Relaxed surfaces of GaHf4N2Pb2 (P-6m2)

Miller indices refer to the conventional cell with roughly a = 3.3 Å, c = 17.4 Å. A slab's termination, or an adsorbate's site, needn't be the most stable one. Unless it was free, the lattice is the bulk crystal's, which may come from another functional.

A (0001) slab (GaHf4N2Pb2), relaxed in r2SCAN:
9
Lattice="3.2563 0 0 -1.6281 2.82 0 0 0 29.5994" pbc="T T F"
Pb 0 1.88 7.509
Hf 1.628 0.94 10.153
N 0 0 11.376
Hf 0 1.88 12.631
Ga 1.628 0.94 14.8
Hf 0 1.88 16.968
N 0 0 18.223
Hf 1.628 0.94 19.447
Pb 0 1.88 22.09
